Relaxed structures: Fm-3m Pt(111) on I4/mcm CuAl2(110)

3 cells of Pt(111) on 1 of CuAl2(110), with [11-2] along [001]; the film is strained by +1.5% and −0.6% in the plane and −0.4% along its normal. The learned potential PET-MAD placed the film on the substrate, for up to three pairs of terminations. DFT then relaxed up to 6 Å on each side of the interface, with the rest of the substrate held and the rest of the film rigid, and the same atoms of each slab alone.

The interface (Al12Cu6Pt18), relaxed in r2SCAN+rVV10:
36
Lattice="4.7912 0 0 2.3956 4.2355 0 0 0 38.4" pbc="T T F"
Al 4.788 2.121 7.2
Cu 1.197 0.002 7.638
Cu 3.594 0 7.635
Al 2.395 2.119 8.348
Al 4.79 0.754 9.741
Al 4.79 3.489 9.74
Al 2.396 2.118 11.074
Cu 1.198 0 11.826
Cu 3.593 0 11.826
Al 4.791 2.118 12.596
Al 2.386 0.774 13.899
Al 2.4 3.462 13.898
Al 4.654 2.118 15.334
Cu 1.167 0.071 15.974
Cu 5.957 4.167 15.971
Al 2.322 2.108 17.536
Al 4.721 0.699 17.983
Al 4.721 3.512 17.981
Pt 3.111 0.723 19.846
Pt 5.554 2.104 19.806
Pt 3.11 3.483 19.846
Pt 4.747 0.694 22.184
Pt 2.345 2.104 22.186
Pt 4.746 3.513 22.184
Pt 1.565 0.71 24.447
Pt 3.959 2.121 24.442
Pt 6.355 3.533 24.447
Pt 3.17 0.704 26.676
Pt 5.566 2.116 26.676
Pt 3.17 3.528 26.676
Pt 4.775 0.705 28.913
Pt 2.38 2.117 28.913
Pt 4.775 3.528 28.913
Pt 1.587 0.708 31.19
Pt 3.982 2.12 31.19
Pt 6.378 3.531 31.19

The strained slab of Fm-3m Pt(111) alone (Pt18), relaxed in r2SCAN+rVV10:
18
Lattice="4.7912 0 0 2.3956 4.2355 0 0 0 25.6" pbc="T T F"
Pt 3.119 0.727 7.204
Pt 5.515 2.14 7.204
Pt 3.12 3.551 7.204
Pt 4.74 0.722 9.473
Pt 2.345 2.134 9.473
Pt 4.74 3.545 9.473
Pt 1.577 0.697 11.701
Pt 3.972 2.108 11.701
Pt 6.368 3.52 11.701
Pt 3.195 0.687 13.919
Pt 5.591 2.099 13.919
Pt 3.195 3.511 13.919
Pt 4.8 0.688 16.156
Pt 2.405 2.099 16.156
Pt 4.8 3.511 16.156
Pt 1.612 0.691 18.433
Pt 4.007 2.103 18.433
Pt 6.403 3.514 18.433

The interface (Al12Cu6Pt18), relaxed in r2SCAN+rVV10:
36
Lattice="4.7912 0 0 2.3956 4.2355 0 0 0 38.4" pbc="T T F"
Al 4.783 0.748 7.139
Al 4.786 3.497 7.138
Al 2.391 2.121 8.388
Cu 1.195 0.005 9.274
Cu 3.589 0.005 9.276
Al 4.786 2.123 9.977
Al 2.392 0.781 11.372
Al 2.393 3.469 11.37
Al 4.791 2.118 12.697
Cu 1.198 0.001 13.464
Cu 3.592 0.003 13.477
Al 2.394 2.121 14.109
Al 4.795 0.748 15.583
Al 4.794 3.501 15.585
Al 2.401 2.128 16.705
Cu 1.205 0.009 17.736
Cu 3.6 0.008 17.732
Al 4.791 2.127 18.142
Pt 2.396 2.123 19.141
Pt 4.827 0.658 20.073
Pt 4.817 3.59 20.077
Pt 3.919 2.129 22.216
Pt 1.558 0.751 22.282
Pt 6.35 3.514 22.282
Pt 3.159 0.729 24.506
Pt 5.548 2.128 24.529
Pt 3.159 3.529 24.51
Pt 4.774 0.701 26.746
Pt 2.378 2.113 26.746
Pt 4.774 3.525 26.746
Pt 1.587 0.701 28.983
Pt 3.983 2.113 28.983
Pt 6.379 3.525 28.983
Pt 3.19 0.705 31.259
Pt 5.586 2.116 31.259
Pt 3.19 3.528 31.259
